Relaxed point defects in SnO2 (P42/mnm)

Each is one defect in a periodic cell, named by the atoms that it adds and removes. Nearby atoms may have rearranged, and its site needn't be the most stable one. Unless it was free, the lattice is the bulk crystal's, which may come from another functional.

One interstitial Cu atom (CuO96Sn48, charge +2, atomic moments summing to 1 μB), relaxed in r2SCAN:
145
Lattice="-9.52 -9.52 0 9.52 -9.52 0 0 -9.52 9.6024" pbc="T T T"
O 1.357 -17.5 0.005
O -1.443 -15.751 0
Sn -0.006 -14.274 0
O -3.317 -12.809 0
O 1.451 -12.831 0
O -6.117 -11.06 0.005
O -1.483 -10.957 0
O 3.308 -10.985 0
O 8.013 -11.018 -0.001
Cu -7.14 -9.52 0.028
Sn 0.001 -9.512 0
Sn 4.759 -9.528 0
Sn 9.262 -9.492 -0.001
O 1.452 -8.055 0
O 6.243 -8.083 0
O -3.253 -8.022 -0.001
O -6.214 -6.216 0
O -1.453 -6.201 0
O 3.309 -6.209 0
Sn -4.752 -4.752 0
Sn -0.007 -4.768 0
Sn 4.767 -4.766 0
O -3.307 -3.319 0
O 1.455 -3.304 0
O -8.529 -10.381 1.497
O -5.754 -8.66 1.494
O -0.956 -18.109 1.641
Sn -2.404 -16.635 1.609
Sn 2.395 -16.557 1.641
O -3.835 -15.192 1.601
O 0.919 -15.185 1.606
O -5.679 -13.375 1.606
O -0.925 -13.368 1.601
O 3.828 -13.37 1.604
Sn -7.156 -12.003 1.641
Sn -2.356 -11.925 1.609
Sn 2.374 -11.902 1.596
Sn 7.113 -11.927 1.617
O -3.804 -10.45 1.641
O 5.688 -10.451 1.602
O 0.919 -10.446 1.597
O -0.928 -8.589 1.603
O 3.841 -8.594 1.597
Sn -2.353 -7.112 1.617
Sn 2.386 -7.138 1.596
O -3.839 -5.689 1.601
O 0.932 -5.67 1.604
O -0.921 -3.831 1.601
O -1.423 -20.498 3.178
Sn 0.026 -19.039 3.207
O -3.319 -17.581 3.199
O 1.478 -17.581 3.177
O -6.211 -15.734 3.2
O -1.46 -15.737 3.206
O 3.333 -15.737 3.227
Sn -4.748 -14.286 3.214
Sn -0.012 -14.273 3.214
Sn 4.774 -14.269 3.207
O -8.092 -12.823 3.228
O -3.3 -12.822 3.205
O 1.451 -12.825 3.2
O 6.218 -12.821 3.219
O -6.238 -10.979 3.177
O -1.441 -10.978 3.199
O 3.306 -10.977 3.194
Sn -4.786 -9.521 3.206
Sn 0.003 -9.517 3.197
Sn 4.757 -9.523 3.196
O -3.337 -8.061 3.177
O 1.454 -8.063 3.194
O -1.458 -6.22 3.22
Sn -0.014 -4.771 3.207
Sn -2.367 -21.399 4.803
Sn 2.387 -21.419 4.819
O -3.841 -19.961 4.807
O 0.942 -19.955 4.796
O -0.918 -18.119 4.796
O 3.818 -18.125 4.795
Sn -2.392 -16.68 4.8
Sn 2.373 -16.661 4.819
O -3.83 -15.21 4.806
O 0.924 -15.208 4.799
O 5.689 -15.209 4.797
O -5.683 -13.351 4.799
O 3.837 -13.35 4.803
O 8.59 -13.351 4.797
O -0.93 -13.35 4.806
Sn -2.368 -11.879 4.8
Sn 2.387 -11.898 4.785
O -3.842 -10.441 4.796
O 0.941 -10.436 4.807
O -0.919 -8.599 4.807
O 3.819 -8.604 4.806
Sn -2.393 -7.161 4.803
Sn 2.374 -7.141 4.785
O 0.923 -5.69 4.803
Sn -0.01 -23.796 6.389
O 1.451 -22.346 6.403
O -1.441 -20.499 6.403
O 3.306 -20.497 6.409
Sn -4.786 -19.04 6.396
Sn 0.003 -19.038 6.406
Sn 4.756 -19.042 6.406
O -3.335 -17.581 6.425
O 1.454 -17.583 6.409
O 6.2 -17.581 6.403
O -6.188 -15.739 6.378
O -1.457 -15.738 6.382
O 3.308 -15.734 6.403
O 8.059 -15.737 6.397
Sn -4.748 -14.27 6.396
Sn -0.012 -14.289 6.396
Sn 4.77 -14.284 6.389
O -3.303 -12.821 6.383
O 1.428 -12.82 6.378
O 6.221 -12.823 6.397
O -1.424 -10.978 6.425
O 3.283 -10.977 6.424
Sn 0.026 -9.52 6.397
O 1.477 -8.063 6.424
O 0.92 -24.709 7.998
O -0.924 -22.889 8.001
O 3.829 -22.889 7.999
Sn -2.355 -21.446 7.993
Sn 2.374 -21.422 8.007
O -3.804 -19.973 7.96
O 0.92 -19.966 8.006
O 5.688 -19.971 8
O -0.928 -18.109 8
O 3.84 -18.114 8.005
O 8.564 -18.107 7.96
Sn 2.386 -16.657 8.007
Sn -7.125 -16.566 7.965
Sn -2.352 -16.631 7.985
Sn 7.115 -16.634 7.993
O -3.838 -15.209 8.001
O 0.932 -15.19 7.999
O 5.684 -15.192 8.001
O -0.922 -13.351 8.002
O 3.84 -13.372 7.998
Sn 2.366 -11.994 7.965
Sn -2.408 -11.928 7.985
O -5.752 -18.183 8.108
O 0.995 -10.375 8.11
Sn -4.502 -19.067 9.6

One interstitial N atom (NO48Sn24, charge -3), loosely relaxed in r2SCAN:
73
Lattice="9.52 0 0 0 9.52 0 0 0 9.6024" pbc="T T T"
O 6.42 1.369 0.014
Sn 4.55 4.52 0.014
Sn 0.26 4.676 0.047
O 2.313 4.231 0.318
Sn 2.41 2.456 1.495
O 8.603 0.889 1.625
Sn 7.234 2.418 1.603
O 5.751 3.844 1.635
O 8.631 5.667 1.59
O 3.974 5.768 1.631
Sn 2.441 7.15 1.571
Sn 7.102 7.089 1.563
O 0.962 8.599 1.618
O 5.696 8.609 1.56
O 3.663 0.723 1.741
O 0.568 3.492 1.79
O 1.47 6.148 3.147
O 1.493 1.429 3.214
O 6.215 1.43 3.173
O 3.316 3.314 3.179
Sn 4.8 4.747 3.201
Sn 9.476 4.728 3.219
O 6.256 6.204 3.238
O 3.333 7.971 3.247
O 8.096 8.041 3.174
Sn 0.045 9.516 3.194
Sn 4.778 9.457 3.185
O 7.959 3.332 3.298
O 3.884 0.887 4.798
O 8.57 0.876 4.792
Sn 7.08 2.313 4.816
Sn 2.408 2.353 4.775
O 0.95 3.846 4.808
O 5.67 3.804 4.814
O 3.834 5.625 4.796
O 8.626 5.696 4.821
Sn 2.351 7.044 4.782
Sn 7.201 7.153 4.801
O 0.921 8.54 4.8
O 5.754 8.59 4.781
O 3.374 7.92 6.324
Sn 0.021 0.006 6.394
O 6.194 1.435 6.444
O 1.454 1.459 6.355
O 3.342 3.271 6.374
O 8.05 3.272 6.355
Sn 4.776 4.749 6.408
Sn 9.51 4.729 6.417
O 1.452 6.192 6.422
O 6.217 6.228 6.371
O 8.088 8.042 6.427
Sn 4.795 9.421 6.387
O 3.608 0.6 7.814
O 0.854 3.687 7.893
O 8.6 0.905 7.977
Sn 2.446 2.349 8.027
Sn 7.19 2.411 8.017
O 5.785 3.901 7.959
O 3.822 5.643 7.995
O 8.63 5.638 8.031
Sn 7.118 7.073 8.039
Sn 2.43 7.185 7.999
O 0.955 8.62 7.959
O 5.715 8.609 8.03
N 3.924 2.485 9.504
Sn 4.665 0.268 9.585
O 1.38 1.436 9.584
O 8.126 3.332 9.588
O 6.17 6.132 9.597
O 1.304 6.499 9.573
O 8.08 8.031 9.599
O 3.371 8.083 9.594
Sn 9.519 9.481 9.598

One interstitial N atom (NO48Sn24, charge -1), loosely relaxed in r2SCAN:
73
Lattice="9.52 0 0 0 9.52 0 0 0 9.6024" pbc="T T T"
O 1.476 1.347 0.001
O 6.244 1.409 0
O 8.071 3.302 0.001
Sn 0.165 4.679 0
Sn 4.806 4.749 -0.001
O 6.286 6.152 0.001
O 1.156 6.577 0.002
O 3.342 8.017 0.002
O 8.057 8.048 0
Sn 0.04 9.428 0.001
Sn 4.811 9.452 0
O 3.877 0.887 1.586
O 8.616 0.877 1.601
Sn 2.364 2.303 1.618
Sn 7.185 2.35 1.594
O 5.691 3.773 1.607
O 8.648 5.625 1.595
O 3.981 5.769 1.635
Sn 2.388 7.089 1.587
Sn 7.191 7.071 1.602
O 5.712 8.52 1.61
O 0.743 3.577 1.703
O 0.972 8.601 1.651
O 1.524 1.36 3.242
O 6.241 1.379 3.184
O 3.294 3.3 3.2
O 8.005 3.284 3.24
Sn 4.785 4.723 3.2
Sn 9.508 4.694 3.209
O 1.505 6.114 3.187
O 6.29 6.135 3.214
O 3.292 8.04 3.21
O 8.08 8.03 3.2
Sn 0.016 9.486 3.21
Sn 4.772 9.463 3.195
O 3.897 0.911 4.801
O 8.611 0.892 4.802
Sn 7.104 2.31 4.801
Sn 2.42 2.356 4.8
O 0.913 3.76 4.801
O 5.646 3.757 4.801
O 3.882 5.672 4.802
O 8.649 5.672 4.801
Sn 2.387 7.084 4.803
Sn 7.173 7.101 4.802
O 0.901 8.503 4.802
O 5.692 8.528 4.801
O 1.524 1.357 6.358
O 6.24 1.379 6.42
O 3.292 3.299 6.403
O 8.004 3.284 6.361
Sn 4.784 4.721 6.404
Sn 9.507 4.693 6.393
O 1.506 6.11 6.419
O 6.291 6.134 6.387
O 3.29 8.041 6.395
O 8.08 8.029 6.404
Sn 0.016 9.484 6.394
Sn 4.771 9.463 6.407
O 0.734 3.57 7.9
O 3.875 0.886 8.016
O 8.617 0.878 8.002
Sn 2.358 2.299 7.982
Sn 7.186 2.351 8.008
O 5.696 3.775 7.995
O 8.65 5.626 8.008
O 3.987 5.773 7.968
Sn 2.388 7.087 8.018
Sn 7.189 7.069 8
O 5.711 8.52 7.993
O 0.973 8.601 7.953
N 3.128 3.457 9.597
O 2.308 4.641 9.596

One interstitial N atom (NO48Sn24, charge +1), loosely relaxed in r2SCAN:
73
Lattice="9.52 0 0 0 9.52 0 0 0 9.6024" pbc="T T T"
N 3.665 1.141 1.149
Sn 2.166 2.611 1.513
O 8.589 0.936 1.563
Sn 7.139 2.387 1.582
O 5.634 3.8 1.577
O 0.767 3.938 1.554
O 3.844 5.711 1.565
O 8.575 5.725 1.592
Sn 2.37 7.138 1.582
Sn 7.152 7.135 1.574
O 0.935 8.618 1.578
O 5.68 8.584 1.561
O 3.819 0.996 2.362
O 1.408 1.52 3.113
O 3.216 3.389 3.121
Sn 9.506 0.025 3.172
O 6.253 1.378 3.187
O 8.025 3.331 3.18
Sn 4.74 4.78 3.173
Sn 9.487 4.787 3.203
O 1.445 6.226 3.177
O 6.187 6.268 3.194
O 3.361 8.041 3.185
O 7.999 8.113 3.196
Sn 5.038 9.232 3.359
Sn 2.419 2.341 4.723
O 3.896 0.872 4.774
O 8.594 0.936 4.782
Sn 7.128 2.382 4.784
O 0.929 3.807 4.75
O 5.647 3.812 4.751
O 3.842 5.705 4.783
O 8.628 5.668 4.797
Sn 2.373 7.145 4.783
Sn 7.209 7.074 4.821
O 0.931 8.614 4.75
O 5.766 8.493 4.996
O 1.479 1.447 6.344
O 3.296 3.298 6.343
Sn 0.009 0.009 6.374
Sn 4.708 0.047 6.413
O 6.208 1.459 6.387
O 8.051 3.315 6.373
Sn 0.043 4.71 6.369
Sn 4.752 4.753 6.373
O 6.268 6.135 6.387
O 1.458 6.203 6.374
O 8.129 8.031 6.387
O 3.278 8.084 6.386
Sn 2.371 2.391 7.945
O 8.607 5.69 7.935
O 5.71 8.55 7.907
O 3.839 0.938 8.002
O 8.578 0.927 7.967
Sn 7.133 2.391 7.976
O 0.897 3.827 7.992
O 5.646 3.809 7.984
O 3.857 5.727 7.963
Sn 2.365 7.14 7.976
Sn 7.166 7.114 7.956
O 0.932 8.612 7.984
O 1.384 1.51 9.543
O 3.206 3.434 9.53
Sn 9.448 4.826 9.542
Sn 4.865 9.407 9.48
Sn 9.505 0.003 9.566
O 6.21 1.435 9.593
O 8.02 3.339 9.577
Sn 4.757 4.782 9.564
O 1.438 6.23 9.579
O 6.227 6.22 9.573
O 3.306 8.079 9.591
O 8.045 8.073 9.57

One interstitial N atom (NO48Sn24, charge +3), loosely relaxed in r2SCAN:
73
Lattice="9.52 0 0 0 9.52 0 0 0 9.6024" pbc="T T T"
Sn 4.754 0.052 0.001
O 3.239 3.258 0.011
O 8.013 3.38 0.009
Sn 4.78 4.678 0.022
Sn 9.49 4.758 0
O 6.182 6.159 0.007
O 1.346 6.436 0.003
Sn 0.227 8.204 0.039
O 8.646 0.972 1.519
O 3.787 0.951 1.594
Sn 7.172 2.371 1.619
O 5.673 3.772 1.62
O 0.928 3.875 1.579
O 3.88 5.611 1.596
O 8.655 5.834 1.564
Sn 7.001 7.113 1.635
O 5.611 8.605 1.6
Sn 2.414 2.459 1.688
Sn 2.601 7.127 1.684
O 1.105 8.575 1.73
Sn 9.5 0.051 3.148
O 8.042 8.117 3.139
Sn 4.784 0.063 3.224
O 1.446 1.489 3.19
O 6.285 1.452 3.223
O 8.079 3.363 3.201
Sn 4.816 4.72 3.239
Sn 0.01 4.823 3.203
O 1.547 6.182 3.176
O 3.313 3.339 3.25
O 6.236 6.194 3.25
O 3.416 8.068 3.256
O 0.944 8.575 4.715
O 8.649 0.946 4.811
O 3.85 0.99 4.818
Sn 2.342 2.403 4.803
Sn 7.209 2.406 4.828
O 5.716 3.794 4.836
O 0.894 3.855 4.806
O 3.879 5.686 4.791
O 8.643 5.786 4.81
Sn 2.418 7.126 4.777
Sn 7.177 7.222 4.801
O 5.737 8.663 4.812
O 3.371 8.089 6.335
Sn 0.093 9.452 6.307
Sn 4.787 0.055 6.394
O 1.419 1.477 6.435
O 3.301 3.351 6.351
Sn 0.02 4.831 6.401
Sn 4.775 4.775 6.369
O 1.535 6.216 6.393
O 6.235 6.215 6.359
O 6.353 1.41 6.467
O 8.107 3.333 6.465
O 8.05 8.16 6.481
Sn 2.419 2.491 7.921
Sn 2.58 7.129 7.914
O 1.036 8.526 7.862
O 3.781 0.961 8.01
Sn 7.094 2.481 8.028
O 5.622 3.826 7.982
O 0.968 3.939 8.014
O 3.858 5.619 8.031
O 8.639 5.817 8.031
Sn 7.006 7.106 7.98
O 5.594 8.579 8.007
O 8.904 1.137 8.33
N 0.118 0.854 9.357
O 1.123 1.655 9.541
O 6.241 1.469 9.585
O 3.287 8.089 9.596
O 7.836 8.113 9.592

One interstitial N atom (NO48Sn24, charge -2, atomic moments summing to 0.8 μB), loosely relaxed in r2SCAN:
73
Lattice="9.52 0 0 0 9.52 0 0 0 9.6024" pbc="T T T"
Sn 4.64 4.705 0.026
Sn 0.232 4.644 0.059
O 2.325 4.41 0.553
Sn 2.389 2.466 1.52
O 3.794 0.816 1.611
O 8.57 0.869 1.604
Sn 7.186 2.394 1.599
O 5.726 3.842 1.623
O 8.653 5.644 1.591
Sn 2.393 7.081 1.564
Sn 7.161 7.068 1.584
O 5.719 8.548 1.597
O 0.958 8.589 1.603
O 4.065 5.878 1.672
O 0.521 3.428 1.783
O 1.546 1.384 3.188
O 6.21 1.407 3.179
O 3.316 3.318 3.184
Sn 4.807 4.748 3.209
Sn 9.472 4.695 3.225
O 1.479 6.114 3.163
O 6.309 6.158 3.236
O 3.268 8.034 3.209
O 8.106 8.032 3.185
Sn 0.043 9.509 3.18
Sn 4.745 9.472 3.175
O 7.932 3.328 3.281
O 3.884 0.89 4.802
O 8.592 0.893 4.778
Sn 2.413 2.348 4.761
Sn 7.086 2.313 4.81
O 0.928 3.791 4.809
O 5.659 3.788 4.82
O 3.856 5.668 4.8
O 8.635 5.676 4.826
Sn 2.361 7.079 4.774
Sn 7.193 7.131 4.799
O 0.906 8.54 4.795
O 5.718 8.557 4.772
O 1.483 1.414 6.353
O 6.212 1.408 6.428
O 3.333 3.264 6.353
O 8.063 3.251 6.369
Sn 0 4.707 6.415
Sn 4.767 4.74 6.408
O 1.453 6.181 6.392
O 6.233 6.201 6.378
O 3.319 7.998 6.353
O 8.09 8.029 6.417
Sn 4.797 9.426 6.388
Sn 9.517 9.519 6.387
O 3.799 0.732 7.939
O 0.922 3.726 7.927
O 8.577 0.895 7.988
Sn 2.428 2.309 7.97
Sn 7.155 2.397 8.012
O 5.768 3.9 7.967
O 8.637 5.596 8.031
O 3.814 5.672 7.979
Sn 7.175 7.038 8.019
Sn 2.374 7.151 7.981
O 5.733 8.531 8.002
O 0.961 8.642 7.953
N 3.707 2.865 9.482
O 1.234 6.496 9.549
O 1.409 1.44 9.572
O 6.241 1.429 9.601
O 8.099 3.291 9.585
O 6.21 6.15 9.596
O 3.345 8.012 9.581
O 8.074 8.031 9.594
Sn 0.009 9.482 9.594
Sn 4.777 9.497 9.6

One interstitial N atom (NO48Sn24, atomic moments summing to 0.8 μB), loosely relaxed in r2SCAN:
73
Lattice="9.52 0 0 0 9.52 0 0 0 9.6024" pbc="T T T"
O 1.461 1.375 0.001
O 6.235 1.418 0
O 8.063 3.286 0.001
O 2.426 4.457 0.006
Sn 4.901 4.765 0.002
O 6.302 6.19 0
O 1.247 6.433 -0.001
O 3.325 8.036 0
O 8.064 8.047 0
Sn 0.017 9.443 0.001
Sn 4.807 9.459 0
O 3.865 0.891 1.587
O 8.623 0.887 1.603
Sn 2.33 2.246 1.644
Sn 7.176 2.34 1.604
O 5.722 3.792 1.622
O 8.624 5.632 1.603
O 3.943 5.729 1.605
Sn 2.395 7.109 1.595
Sn 7.184 7.095 1.613
O 5.703 8.536 1.608
O 0.959 8.593 1.632
O 0.821 3.664 1.663
O 6.235 1.391 3.189
O 3.29 3.278 3.172
O 8.042 3.271 3.229
Sn 4.772 4.722 3.198
Sn 9.514 4.708 3.211
O 1.494 6.136 3.183
O 6.257 6.153 3.207
O 3.298 8.043 3.21
O 8.071 8.028 3.207
Sn 4.774 9.471 3.202
Sn 9.519 9.472 3.214
O 1.486 1.365 3.257
O 3.879 0.913 4.801
O 8.597 0.883 4.801
Sn 7.12 2.325 4.801
Sn 2.418 2.365 4.801
O 0.931 3.782 4.801
O 5.647 3.764 4.802
O 3.855 5.65 4.802
O 8.628 5.665 4.801
Sn 2.382 7.087 4.801
Sn 7.15 7.093 4.802
O 0.902 8.508 4.801
O 5.688 8.537 4.801
O 1.487 1.366 6.346
O 6.235 1.392 6.414
O 3.291 3.278 6.43
O 8.041 3.272 6.373
Sn 4.772 4.722 6.406
Sn 9.515 4.707 6.391
O 1.494 6.136 6.419
O 6.255 6.154 6.397
O 3.298 8.042 6.392
O 8.071 8.028 6.395
Sn 4.774 9.471 6.4
Sn 9.519 9.473 6.389
O 0.817 3.661 7.938
O 3.864 0.889 8.015
O 8.623 0.887 8
Sn 2.33 2.247 7.959
Sn 7.177 2.341 7.999
O 5.723 3.793 7.983
O 8.624 5.632 7.999
O 3.937 5.725 8
Sn 2.395 7.11 8.007
Sn 7.184 7.096 7.99
O 5.703 8.536 7.994
O 0.96 8.594 7.971
N 3.255 3.401 9.599
Sn 0.068 4.696 9.601

One interstitial N atom (NO48Sn24, charge +2, atomic moments summing to 0.8 μB), loosely relaxed in r2SCAN:
73
Lattice="9.52 0 0 0 9.52 0 0 0 9.6024" pbc="T T T"
O 3.274 3.248 0.004
O 8.052 3.339 0.024
Sn 4.798 4.669 0.027
Sn 9.485 4.779 0.002
O 6.175 6.175 0.018
O 1.285 6.5 0.024
O 7.873 8.072 0.002
Sn 0.239 8.422 0.071
O 3.768 0.93 1.581
Sn 7.196 2.326 1.639
Sn 2.38 2.435 1.647
O 5.712 3.782 1.619
O 0.948 3.901 1.574
O 3.862 5.603 1.589
O 8.614 5.776 1.588
O 5.632 8.61 1.607
O 8.536 0.855 1.688
Sn 2.567 7.116 1.678
Sn 7.021 7.11 1.653
O 1.134 8.618 1.773
Sn 4.774 0.056 3.221
Sn 9.484 0.051 3.212
O 1.435 1.503 3.186
O 6.206 1.5 3.25
O 3.323 3.317 3.208
O 8.083 3.348 3.219
Sn 4.812 4.71 3.228
Sn 0.003 4.81 3.207
O 1.519 6.2 3.188
O 8.072 8.05 3.182
O 6.207 6.202 3.257
O 3.419 8.046 3.251
O 3.84 0.963 4.815
Sn 2.366 2.406 4.778
Sn 7.187 2.406 4.832
O 5.717 3.817 4.837
O 0.914 3.858 4.802
O 3.862 5.673 4.786
O 8.628 5.758 4.819
Sn 2.415 7.134 4.788
Sn 7.171 7.204 4.818
O 0.95 8.593 4.757
O 5.738 8.658 4.811
O 8.626 0.949 4.858
O 3.325 3.351 6.339
Sn 0.083 9.491 6.35
Sn 4.787 0.044 6.398
O 1.488 1.471 6.39
O 8.089 3.349 6.447
Sn 0.019 4.816 6.399
Sn 4.776 4.782 6.376
O 1.528 6.205 6.388
O 6.215 6.227 6.374
O 3.384 8.06 6.359
O 6.323 1.426 6.465
O 8.056 8.139 6.483
Sn 2.434 2.49 7.908
Sn 2.539 7.107 7.932
O 1.027 8.502 7.854
O 3.805 0.955 8.004
Sn 7.125 2.46 8.029
O 5.656 3.834 7.985
O 0.997 3.974 8.013
O 3.844 5.609 8.044
O 8.602 5.761 8.017
Sn 7.031 7.101 7.99
O 5.623 8.581 8.012
O 8.948 1.218 8.063
N 0.09 0.951 9.209
O 1.191 1.686 9.432
Sn 4.763 0.045 9.601
O 6.248 1.463 9.587
O 3.291 8.079 9.596
